Relaxed structures: amorphous Ge42Sb23Te28Se7

A learned potential made each cell by melting and quenching, and DFT then relaxed it at 0 K.

A cell of the glass, with its volume free (Ge41Sb22Se7Te27), relaxed in r2SCAN+rVV10:
97
Lattice="14.2888 0 0 0 14.2888 0 0 0 14.2888" pbc="T T T"
Sb 10.955 7.167 0.089
Ge 6.693 13.009 0.06
Te 8.072 1.593 0.162
Te 4.188 3.001 0.394
Ge 1.858 4.214 0.424
Ge 6.669 7.368 0.404
Sb 13.196 13.312 0.362
Ge 12.917 8.987 0.47
Te 8.37 9.297 0.899
Ge 2.623 11.208 0.869
Te 11.837 2.976 1.021
Ge 4.299 7.825 1.015
Te 7.86 5.238 1.416
Ge 0.599 7.884 1.43
Ge 4.809 12.196 1.56
Te 8.829 12.807 1.853
Sb 0.99 0.099 2.033
Sb 11.447 10.39 2.254
Ge 9.259 1.095 2.559
Ge 0.85 4.145 2.688
Ge 13.765 2.147 2.764
Se 11.746 6.128 2.892
Sb 1.6 9.838 2.948
Te 4.613 0.171 3.078
Sb 4.972 4.717 3.236
Ge 14.137 6.317 3.186
Ge 3.948 8.683 3.323
Te 5.754 10.574 3.4
Se 13.256 11.9 3.412
Ge 7.051 0.954 3.869
Sb 10.884 8.317 4.197
Te 7.49 7.728 4.523
Te 2.572 3.926 4.672
Ge 5.004 6.941 4.788
Ge 2.085 1.155 4.865
Ge 6.218 3.037 4.957
Ge 12.846 1.988 5.071
Te 8.641 3.902 5.35
Ge 4.91 12.805 5.319
Te 10.977 0.217 5.6
Sb 0.787 7.108 5.582
Ge 13.638 11.031 5.603
Se 7.265 13.574 5.591
Ge 12.944 8.634 5.824
Sb 11.893 4.334 5.989
Se 1.7 11.356 6.041
Te 9.979 10.993 6.237
Ge 8.858 6.402 6.385
Se 0.275 1.262 6.543
Ge 12.142 12.471 6.924
Te 3.644 0.595 7.015
Ge 5.038 2.83 7.145
Ge 4.51 6.647 7.204
Sb 0.015 4.928 7.41
Sb 10.503 2.633 7.849
Ge 3.358 4.524 7.922
Te 6.059 10.522 7.863
Ge 12.153 8.338 8.129
Ge 1.685 10.281 8.18
Te 6.914 6.425 8.369
Ge 10.058 9.595 8.433
Sb 6.421 13.513 8.643
Te 2.894 7.992 8.794
Te 6.797 2.246 9.017
Ge 7.749 8.924 9.019
Te 9.286 13.591 8.979
Ge 13.759 9.876 9.177
Te 12.687 1.706 9.555
Te 10.141 5.045 9.604
Sb 12.81 6.215 9.597
Se 2.734 11.848 9.598
Sb 12.829 12.387 9.592
Ge 10.39 11.444 10.145
Ge 4.623 10.468 10.325
Te 3.07 0.86 10.629
Sb 1.393 3.184 10.567
Te 3.9 4.709 10.617
Ge 5.245 2.367 11.318
Te 0.397 8.595 11.28
Te 5.646 12.969 11.316
Ge 7.961 9.027 11.524
Ge 11.217 1.681 11.699
Te 10.496 8.252 11.69
Sb 8.953 0.213 11.793
Ge 10.484 4.033 12.077
Te 6.402 7.035 12.122
Ge 13.251 10.369 12.683
Sb 10.134 12.016 12.786
Ge 0.908 2.491 13.145
Sb 7.914 4.071 13.103
Sb 1.044 12.124 13.117
Ge 7.688 10.937 13.161
Sb 12.668 5.078 13.308
Ge 12.951 1.377 13.455
Se 4.077 9.739 13.82
Sb 2.699 0.633 13.892
Sb 2.223 6.747 13.898

A cell of the glass, with its volume free (Ge43Sb24Se7Te29), relaxed in r2SCAN+rVV10:
103
Lattice="14.6201 0 0 0 14.6201 0 0 0 14.6201" pbc="T T T"
Te 12.117 6.327 0.154
Ge 4.787 11.842 0.61
Ge 4.588 3.323 0.7
Se 1.503 1.721 0.837
Se 1.189 5.164 0.814
Ge 11.491 13.45 1.046
Te 8.417 7.749 1.112
Te 3.339 8.583 1.09
Ge 2.461 11.077 1.141
Ge 8.947 1.81 1.207
Se 4.958 14.277 1.286
Sb 14.457 7.283 1.466
Ge 11.527 10.156 1.559
Sb 12.908 2.834 1.663
Ge 9.66 11.791 1.67
Ge 0.602 14.329 1.68
Ge 10.899 7.797 1.959
Te 5.002 5.692 2.051
Sb 10.254 3.885 2.296
Ge 12.957 0.267 2.442
Te 6.356 11.367 2.72
Ge 7.448 4.901 2.968
Sb 7.741 0.327 3.067
Sb 6.482 8.626 3.052
Te 13.601 10.571 3.127
Se 2.355 11.333 3.549
Ge 1.89 13.653 3.623
Ge 4.141 14.49 3.672
Te 4.045 2.436 3.782
Sb 14.57 3.527 3.868
Ge 13.787 6.099 3.86
Ge 6.67 2.657 3.977
Ge 3.141 5.409 4.114
Te 11.261 6.651 4.33
Te 9.805 11.698 4.372
Te 2.474 8.062 4.767
Ge 10.377 3.074 4.877
Te 9.643 0.515 5.124
Sb 12.874 14.532 5.112
Ge 12.266 11.568 5.243
Ge 7.288 5.98 5.252
Sb 8.141 8.543 5.407
Ge 12.735 2.629 5.561
Te 5.593 13.519 5.708
Ge 0.299 6.991 5.9
Sb 1.052 14.611 5.934
Ge 4.951 5.543 5.963
Te 5.844 9.766 6.578
Sb 7.142 2.303 6.665
Sb 8.935 4.503 6.767
Ge 4.169 7.764 6.823
Te 13.501 9.016 6.807
Sb 1.314 11.993 7.093
Te 1.286 4.928 7.254
Ge 13.652 3.551 7.715
Sb 3.102 2.049 7.895
Sb 5.262 3.965 8.079
Te 11.888 5.439 8.11
Sb 11.325 12.507 8.137
Ge 4.699 14.508 8.055
Te 7.732 12.644 8.578
Te 2.606 8.735 8.782
Ge 13.948 12.538 8.778
Ge 3.133 12.772 8.973
Te 10.567 9.98 9.09
Ge 8.073 1.83 9.26
Se 10.544 1.277 9.393
Ge 8.456 5.801 9.441
Ge 12.976 8.914 9.381
Sb 6.903 10.005 9.537
Ge 13.764 2.372 9.942
Ge 4.215 10.649 9.895
Te 5.968 7.014 10.095
Sb 6.419 14.514 10.205
Ge 14.396 14.565 10.163
Sb 2.921 6.259 10.387
Te 14.443 10.723 10.612
Ge 10.846 13.733 10.608
Sb 12.631 6.501 10.666
Sb 3.351 1.944 10.807
Ge 2.106 14.202 10.772
Ge 11.443 3.139 10.928
Te 8.082 3.76 11.112
Sb 9.916 7.441 11.123
Te 1.027 3.441 11.413
Ge 12.862 14.091 12
Te 1.171 7.6 12.152
Se 3.821 10.228 12.187
Te 7.659 10.163 12.458
Te 8.945 13.672 12.454
Ge 5.549 11.921 12.772
Te 4.332 4.84 12.919
Sb 6.278 7.629 12.872
Sb 12.324 1.783 13.13
Se 2.478 13.481 13.112
Sb 8.667 5.878 13.162
Te 12.429 9.94 13.687
Ge 12.984 12.465 13.876
Ge 2.597 6.536 14.052
Ge 10.316 0.489 14.247
Ge 3.477 1.078 14.236
Te 7.041 2.79 14.316
Ge 0.743 12.549 14.612

A cell of the glass, with its volume free (Ge41Sb22Se7Te27), relaxed in r2SCAN+rVV10:
97
Lattice="14.1374 0 0 0 14.1374 0 0 0 14.1374" pbc="T T T"
Ge 11.586 13.348 0.173
Ge 9.649 11.869 0.293
Sb 1.05 7.572 0.491
Ge 5.412 7.21 0.747
Sb 6.502 9.574 0.789
Se 4.188 13.779 0.833
Sb 2.772 11.585 1.053
Sb 8.809 4.712 1.273
Sb 14.102 10.418 1.312
Se 7.767 12.898 1.387
Se 13.036 2.573 1.646
Ge 4.442 4.03 1.948
Te 11.988 8.426 1.931
Ge 10.108 10.242 2.11
Ge 12.047 0.471 2.258
Sb 6.855 2.769 2.322
Sb 2.469 2.269 2.513
Ge 8.175 8.895 2.71
Ge 4.487 6.322 2.842
Sb 4.563 10.195 2.812
Ge 2.739 8.075 2.871
Ge 8.411 6.5 3.205
Ge 12.121 4.109 3.417
Se 0.102 5.52 3.48
Te 0.06 13.812 3.585
Te 9.945 1.142 3.651
Se 10.919 11.552 3.895
Ge 13.735 11.189 4.018
Te 4.117 0.759 4.199
Ge 1.211 3.647 4.488
Ge 6.316 6.244 4.472
Ge 8.844 12.842 4.47
Sb 10.503 6.334 4.849
Se 7.71 9.797 4.925
Te 2.262 11.291 4.991
Sb 6.874 3.759 5.101
Ge 1.985 8.641 5.204
Sb 13.508 8.314 5.757
Te 13.042 2.941 5.867
Ge 13.03 0.17 6.067
Ge 4.655 2.398 6.168
Te 2.901 4.346 6.341
Ge 9.153 8.18 6.296
Ge 9.127 4.571 6.462
Sb 6.377 7.896 6.569
Sb 10.127 2.106 6.829
Te 5.45 12.552 6.879
Te 9.817 12.611 7.132
Sb 13.231 10.752 7.248
Te 1.317 0.205 7.334
Te 3.33 8.331 7.401
Sb 14.115 6.225 7.617
Ge 1.647 11.704 7.576
Ge 9.829 9.976 7.896
Ge 4.716 0.714 8.201
Te 5.902 5.378 8.415
Ge 7.511 12.327 8.543
Te 7.266 1.559 8.605
Ge 8.648 5.96 8.634
Te 11.619 6.814 8.823
Se 7.682 9.966 9.033
Ge 3.693 10.957 8.977
Ge 11.88 9.455 9.27
Ge 10.845 2.35 9.395
Te 13.34 3.005 9.932
Sb 1.265 7.325 10.039
Te 3.075 2.743 10.108
Te 12.526 13.042 10.066
Ge 0.777 0.68 10.226
Sb 5.271 7.432 10.272
Ge 6.643 3.383 10.49
Ge 10.293 0.228 10.574
Te 9.319 4.15 10.638
Te 4.118 13.292 10.601
Ge 7.794 13.741 10.64
Te 1.599 10.436 11.01
Ge 1.739 4.869 11.074
Te 7.694 7.582 11.776
Ge 3.779 5.994 11.944
Sb 5.762 11.303 11.936
Sb 12.008 9.656 12.046
Te 9.108 11.14 12.025
Ge 13.77 7.606 12.177
Ge 3.724 1.72 12.674
Sb 13.54 12.242 12.791
Te 11.997 5.713 12.874
Ge 3.44 10.279 12.897
Te 10.552 1.272 13.033
Te 6.558 1.721 13.03
Ge 13.09 2.635 12.955
Te 0.859 0.674 13.243
Sb 6.819 5.445 13.437
Ge 3.445 7.87 13.493
Ge 3.868 4.074 13.664
Sb 10.385 7.793 13.71
Ge 6.186 13.297 13.732
Te 1.245 4.594 13.787

A cell of the glass, with its volume free (Ge43Sb24Se7Te29), relaxed in r2SCAN+rVV10:
103
Lattice="14.5911 0 0 0 14.5911 0 0 0 14.5911" pbc="T T T"
Te 4.086 13.323 0.007
Te 4.227 6.267 0.178
Sb 4.198 10.502 0.361
Ge 2.602 1.879 0.758
Se 8.007 7.285 0.818
Ge 0.314 13.917 0.999
Sb 8.774 1.24 1.111
Te 5.218 2.335 1.179
Ge 6.551 5.143 1.164
Ge 13.243 1.163 1.258
Ge 7.871 9.692 1.312
Se 0.353 11.548 1.317
Ge 10.309 9.988 1.502
Sb 1.427 4.235 1.578
Te 7.966 13.241 1.759
Ge 10.973 7.538 1.868
Ge 11.106 1.014 2.397
Ge 5.364 13.863 2.391
Ge 4.688 8.024 2.45
Te 2.105 0.081 2.818
Ge 14.053 2.898 2.817
Sb 11.468 3.733 2.88
Se 2.284 8.245 3.061
Te 13.281 8.559 3.058
Se 4.87 11.432 3.089
Ge 6.666 9.693 3.526
Ge 10.414 11.278 3.601
Te 5.34 5.695 3.652
Te 9.067 7.462 3.909
Ge 11.179 13.624 3.886
Sb 2.778 4.441 4.137
Ge 0.046 6.452 4.263
Sb 7.269 2.298 4.54
Ge 8.153 11.444 4.662
Sb 0.974 1.914 4.876
Se 13.424 13.232 4.886
Ge 4.629 2.571 5.168
Sb 12.114 9.966 5.185
Te 12.12 5.661 5.271
Ge 2.235 9.178 5.281
Se 1.89 11.527 5.354
Ge 4.324 11.83 5.649
Sb 7.419 14.189 5.67
Ge 10.063 14.35 5.918
Te 3.747 0.365 6.246
Ge 13.706 0.618 6.327
Sb 10.431 7.967 6.325
Te 4.594 8.935 6.34
Te 0.396 7.825 6.52
Sb 8.602 3.814 6.595
Ge 11.447 1.645 6.838
Sb 6.685 5.968 6.85
Te 8.845 10.608 7.096
Ge 13.196 11.761 7.101
Te 4.499 4.223 7.241
Ge 12.313 4.011 7.322
Te 0.334 3.772 7.509
Ge 10.721 12.521 7.502
Te 0.175 14.066 8.447
Ge 7.181 14.122 8.371
Se 1.488 10.246 8.669
Te 5.236 12.407 8.875
Ge 3.739 9.203 9.097
Ge 11.105 1.139 9.206
Ge 7.885 3.214 9.171
Ge 11.381 5.32 9.301
Te 2.75 6.536 9.346
Sb 3.707 1.87 9.396
Ge 6.903 5.432 9.469
Te 12.334 8.856 9.464
Sb 8.935 7.137 9.59
Ge 6.34 1.394 9.72
Sb 9.541 13.557 9.654
Te 7.019 9.276 9.929
Ge 13.413 1.094 10.058
Ge 0.471 3.052 10.111
Ge 10.178 3.224 10.083
Ge 0.146 9.368 10.419
Sb 3.612 13.844 10.728
Ge 4.796 5.621 10.819
Te 13.51 5.14 10.967
Sb 1.172 7.2 11.689
Te 0.231 11.625 11.779
Sb 3.492 3.489 11.877
Ge 11.351 8.777 11.955
Sb 6.167 14.473 11.995
Te 10.296 11.191 12.083
Te 3.377 9.327 12.235
Sb 9.399 6.967 12.439
Sb 12.922 14.508 12.391
Ge 9.719 2.992 12.481
Ge 5.123 7.374 12.547
Ge 7.255 8.613 12.461
Te 7.351 4.116 12.775
Te 9.506 0.473 13.061
Ge 5.534 2.254 13.12
Te 1.138 0.168 13.17
Sb 13.533 2.501 13.564
Te 13.278 8.366 13.766
Sb 6.851 10.899 13.775
Ge 13.58 10.971 14.007
Te 11.233 4.173 14.299
Sb 11.188 12.021 14.583

A cell of the glass, with its volume free (Ge41Sb22Se7Te27), relaxed in r2SCAN+rVV10:
97
Lattice="14.2015 0 0 0 14.2015 0 0 0 14.2015" pbc="T T T"
Te 6.111 2.914 0.341
Te 13.073 13.938 0.302
Ge 6.417 11.568 0.367
Sb 3.212 0.636 0.865
Sb 2.975 8.609 0.899
Te 10.021 10.392 1.198
Ge 8.399 3.65 1.439
Ge 2.012 11.085 1.75
Sb 13.241 4.103 1.861
Ge 7.369 7.664 2.225
Te 8.447 13.911 2.466
Ge 5.171 8.716 2.604
Se 14.009 10.888 2.7
Ge 5.731 11.12 2.719
Te 1.503 7.102 2.815
Ge 1.379 0.709 2.861
Ge 9.532 2.056 2.91
Ge 11.995 2.015 2.968
Ge 7.494 5.374 2.981
Ge 13.127 13.933 2.965
Te 11.408 7.04 3.142
Ge 9.402 8.782 3.203
Te 1.418 3.326 3.256
Te 5.115 4.41 3.467
Ge 3.513 11.834 3.572
Ge 10.721 12.715 3.674
Ge 0.737 9.265 4.153
Ge 7.218 11.397 4.658
Sb 6.046 1.342 4.834
Ge 4.454 8.097 4.902
Ge 9.562 10.66 4.861
Te 2.851 13.971 4.903
Ge 8.46 2.522 5.082
Ge 8.61 4.966 5.109
Ge 2.865 9.975 5.111
Ge 11.034 5.582 5.314
Sb 12.268 3.176 5.427
Ge 4.588 5.653 5.817
Se 13.223 9.218 5.773
Se 6.47 9.28 5.872
Te 1.045 5.712 5.971
Ge 10.712 13.825 6.004
Se 6.673 13.174 6.157
Te 13.346 13.98 6.314
Sb 10.157 2.039 7.004
Te 7.07 5.908 6.986
Se 1.942 2.186 7.143
Se 5.442 2.016 7.32
Ge 14.062 7.602 7.326
Sb 10.118 10.081 7.508
Te 2.25 10.923 7.475
Sb 14.16 3.718 7.741
Ge 3.712 3.808 7.651
Te 11.66 6.522 7.792
Sb 9.284 12.767 8.03
Ge 5.833 9.624 8.271
Sb 13.554 12.059 8.302
Ge 7.335 3.556 8.507
Te 4.115 7.537 8.72
Ge 1.654 8.717 8.872
Te 8.264 9.035 9.529
Ge 3.612 13.744 9.496
Ge 4.735 11.456 9.629
Te 11.371 13.503 9.898
Te 12.54 9.41 9.994
Te 9.332 5.402 10.136
Ge 1.151 12.996 10.073
Te 1.522 4.913 10.242
Sb 11.516 3.64 10.252
Te 5.423 4.232 10.305
Te 6.956 12.553 10.609
Te 0.014 1.101 10.659
Sb 2.582 2.301 10.937
Te 8.201 1.883 11.189
Ge 1.74 9.396 11.297
Sb 5.481 7.655 11.502
Ge 4.134 9.987 11.558
Ge 9.573 10.058 11.805
Sb 14.114 11.254 11.837
Ge 4.899 13.757 11.782
Sb 13.422 5.181 11.939
Sb 11.245 7.869 12.017
Ge 7.564 4.412 12.068
Sb 10.756 12.398 12.534
Sb 10.746 2.107 12.645
Sb 1.007 7.443 13.027
Ge 6.705 0.788 13.093
Ge 4.353 11.784 13.22
Te 4.164 6.103 13.334
Sb 13.72 2.619 13.649
Ge 7.996 9.817 13.739
Sb 2.373 3.068 13.763
Sb 1.858 12.627 13.835
Te 10.198 4.574 13.983
Ge 8.249 13.244 14.022
Se 7.784 7.453 14.08
Te 12.928 8.716 14.108

A cell of the glass, with its volume free (Ge43Sb24Se7Te29), relaxed in r2SCAN+rVV10:
103
Lattice="14.5515 0 0 0 14.5515 0 0 0 14.5515" pbc="T T T"
Ge 2.652 8.296 0.214
Ge 6.364 9.137 0.522
Te 12.941 13.056 0.462
Se 3.062 0.455 0.669
Ge 10.711 4.514 0.692
Te 4.817 5.705 0.9
Te 4.055 10.503 0.879
Ge 11.658 8.4 1.037
Te 9.397 7.022 1.08
Ge 14.076 0.724 1.586
Ge 7.221 4.619 1.739
Se 6.351 2.204 1.929
Ge 9.403 13.897 2
Ge 8.236 11.705 2.159
Te 13.65 3.935 2.466
Te 0.849 7.155 2.904
Ge 6.311 8.509 2.945
Sb 10.203 2.951 3.105
Ge 8.242 1.154 3.161
Ge 13.011 8.316 3.206
Te 1.052 13.934 3.326
Ge 12.447 1.512 3.354
Te 2.711 3.512 3.41
Te 10.04 10.239 3.532
Te 11.438 13.491 3.608
Sb 8.708 7.636 3.765
Ge 6.553 10.762 3.834
Sb 4.304 7.02 3.976
Ge 5.185 2.853 4.129
Ge 2.395 9.096 4.15
Te 13.748 10.629 4.293
Sb 4.953 0.149 4.5
Te 6.965 4.942 4.502
Te 4.194 11.758 4.658
Ge 1.533 1.512 4.814
Se 11.973 6.817 4.797
Sb 14.178 5.253 4.919
Ge 7.514 0.221 5.375
Ge 13.652 1.483 5.576
Sb 9.683 4.05 5.73
Sb 9.136 12.693 6.099
Ge 7.353 10.731 6.161
Te 3.14 0.487 6.627
Ge 14.381 7.439 6.807
Ge 13.663 9.881 6.798
Ge 8.298 2.014 6.92
Te 12.492 3.472 6.907
Sb 4.566 6.73 6.938
Te 8.014 8.271 7.011
Te 2.286 8.752 7.03
Se 13.278 14.101 6.965
Se 6.06 2.86 7.198
Te 2.582 4.833 7.217
Sb 4.991 11.129 7.396
Sb 1.11 11.382 7.818
Te 11.324 10.444 7.958
Sb 10.615 7.405 8.484
Te 5.776 13.544 8.634
Ge 9.64 0.797 8.659
Ge 12.266 1.004 8.731
Sb 8.545 12.92 8.854
Te 9.295 4.754 8.96
Te 13.487 6.492 9.225
Ge 6.329 8.199 9.191
Ge 5.588 3.533 9.405
Sb 2.871 2.899 9.511
Sb 6.982 5.702 10.248
Ge 0.382 10.348 10.17
Ge 12.455 10.842 10.31
Te 14.266 2.449 10.472
Sb 2.939 6.658 10.604
Sb 11.97 13.427 10.724
Ge 0.535 7.912 10.76
Ge 9.194 1.467 11.005
Sb 6.535 1.624 10.967
Se 7.831 9.215 11.013
Te 4.357 10.311 11.002
Sb 3.211 0.115 11.059
Sb 9.825 7.58 11.308
Sb 10.692 3.508 11.873
Ge 3.05 4.215 11.873
Ge 0.83 0.819 12.115
Ge 11.472 9.508 12.14
Ge 9.743 13.871 12.225
Ge 0.947 11.558 12.268
Ge 3.838 8.195 12.53
Sb 7.534 12.261 12.49
Ge 13.928 13.44 12.543
Ge 13.573 8.282 12.675
Sb 3.452 12.267 12.842
Sb 5.459 3.423 13.01
Ge 4.465 0.973 13.334
Sb 6.191 7.136 13.357
Se 8.852 4.151 13.604
Te 12.063 2.071 13.999
Te 1.451 4.213 13.994
Te 12.98 6.392 14.313
Te 0.401 9.92 14.299
Ge 1.151 1.648 14.418
Ge 10.898 10.553 14.369
Te 6.481 14.077 14.356
Ge 10.676 14.405 14.436
Ge 8.329 10.603 14.495
